Relaxed structures from a DFT study of CO2 adsorbed on bare α-Al2O3(0001)

They can include metastable forms and reference structures, such as a clean host or a free molecule. Learned potentials proposed many of the starting structures, and made any amorphous part.

A slab (Al56CO86), relaxed in r2SCAN+rVV10 with the first 35 atoms held:
143
Lattice="12.5758 0 0 -6.2879 10.891 0 0 0 24" pbc="T T F"
Al 0.001 0 5
Al 8.085 1.556 5
Al 3.594 3.112 5
Al -0.897 4.668 5
Al 7.187 6.224 5
Al 2.696 7.78 5
Al -1.796 9.335 5
O 11.002 0.59 5.137
O 1.299 1.069 5.137
O 3.871 1.453 5.137
O 6.511 2.146 5.137
O 9.383 2.625 5.137
O -0.621 3.009 5.137
O 2.019 3.702 5.137
O 4.892 4.181 5.137
O 7.464 4.565 5.137
O -2.472 5.258 5.137
O 0.401 5.737 5.137
O 2.972 6.121 5.137
O 5.612 6.814 5.137
O -4.091 7.293 5.137
O -1.519 7.677 5.137
O 1.121 8.369 5.137
O 3.994 8.848 5.137
O 6.565 9.233 5.137
O -3.37 9.925 5.137
O -0.498 10.404 5.137
O 2.074 10.789 5.137
Al 5.391 1.038 6.002
Al 0.899 2.594 6.002
Al 8.984 4.149 6.002
Al 4.492 5.705 6.002
Al 0.001 7.261 6.002
Al -4.49 8.817 6.002
Al 3.594 10.373 6.002
Al 2.696 0.518 6.284
Al 10.78 2.074 6.284
Al 6.289 3.631 6.283
Al 1.797 5.187 6.284
Al -2.694 6.744 6.284
Al 5.392 8.299 6.284
Al 0.898 9.854 6.284
O 4.28 0.065 7.278
O 6.794 0.562 7.282
O 9.593 0.935 7.283
O -0.216 1.617 7.283
O 2.301 2.118 7.282
O 5.104 2.491 7.282
O 7.87 3.174 7.282
O 10.386 3.672 7.283
O 0.611 4.045 7.282
O 3.379 4.73 7.282
O 5.895 5.228 7.281
O 8.697 5.598 7.278
O -1.113 6.285 7.283
O 1.402 6.784 7.282
O 4.203 7.158 7.282
O 6.971 7.842 7.278
O -3.088 8.339 7.28
O -0.287 8.713 7.282
O 2.479 9.397 7.282
O 4.992 9.898 7.279
O -4.778 10.27 7.28
Al 8.085 1.557 8.178
Al 3.594 3.111 8.177
Al -0.897 4.667 8.178
Al 7.191 6.227 8.168
Al 2.694 7.78 8.177
Al -1.799 9.339 8.175
Al -6.286 10.887 8.175
Al 5.391 1.037 8.582
Al 0.899 2.591 8.582
Al 8.985 4.149 8.581
Al 4.493 5.705 8.58
Al -0.002 7.263 8.583
Al -4.488 8.818 8.601
Al 3.593 10.375 8.579
O 8.375 0.104 9.481
O 11.169 0.472 9.488
O 1.114 0.975 9.478
O 3.884 1.66 9.48
O 6.684 2.033 9.48
O 9.199 2.534 9.481
O -0.608 3.215 9.48
O 2.192 3.588 9.479
O 4.708 4.091 9.482
O 7.478 4.769 9.481
O -2.304 5.144 9.486
O 0.214 5.645 9.48
O 2.986 6.328 9.481
O 5.786 6.701 9.472
O 8.301 7.186 9.463
O -1.508 7.883 9.48
O 1.294 8.255 9.479
O 3.81 8.76 9.482
O 6.565 9.445 9.463
O -3.184 9.819 9.462
O -0.679 10.314 9.479
Al 2.694 0.506 10.475
Al 10.784 2.073 10.479
Al 6.29 3.633 10.478
Al 1.796 5.186 10.476
Al -2.703 6.756 10.48
Al 5.402 8.302 10.459
Al 0.895 9.854 10.477
Al 7.193 6.232 10.74
Al 8.085 1.558 10.76
Al 3.592 3.108 10.758
Al -0.9 4.671 10.76
Al 2.699 7.78 10.759
Al -1.807 9.335 10.755
Al -6.274 10.879 10.758
O 6.966 0.449 11.624
O 9.606 1.142 11.624
O -0.396 1.516 11.623
O 2.474 1.999 11.622
O 5.115 2.7 11.625
O 7.685 3.083 11.624
O -2.016 3.559 11.625
O 0.621 4.252 11.623
O 3.192 4.633 11.623
O 6.073 5.128 11.622
O 8.7 5.817 11.637
O -1.302 6.195 11.626
O 1.577 6.672 11.623
O 4.226 7.366 11.618
O 6.805 7.762 11.598
O -2.93 8.235 11.617
O -0.281 8.922 11.621
O 2.297 9.304 11.621
O 5.18 9.775 11.641
O -4.758 10.46 11.611
O -2.196 10.859 11.627
Al 5.39 1.038 11.748
Al 0.899 2.591 11.748
Al 8.984 4.154 11.731
Al 4.491 5.703 11.741
Al 0 7.263 11.747
Al 3.6 10.373 11.72
Al -4.477 8.828 11.984
O -4.903 8.565 13.927
C 6.731 7.855 14.048
O 5.846 7.186 14.338
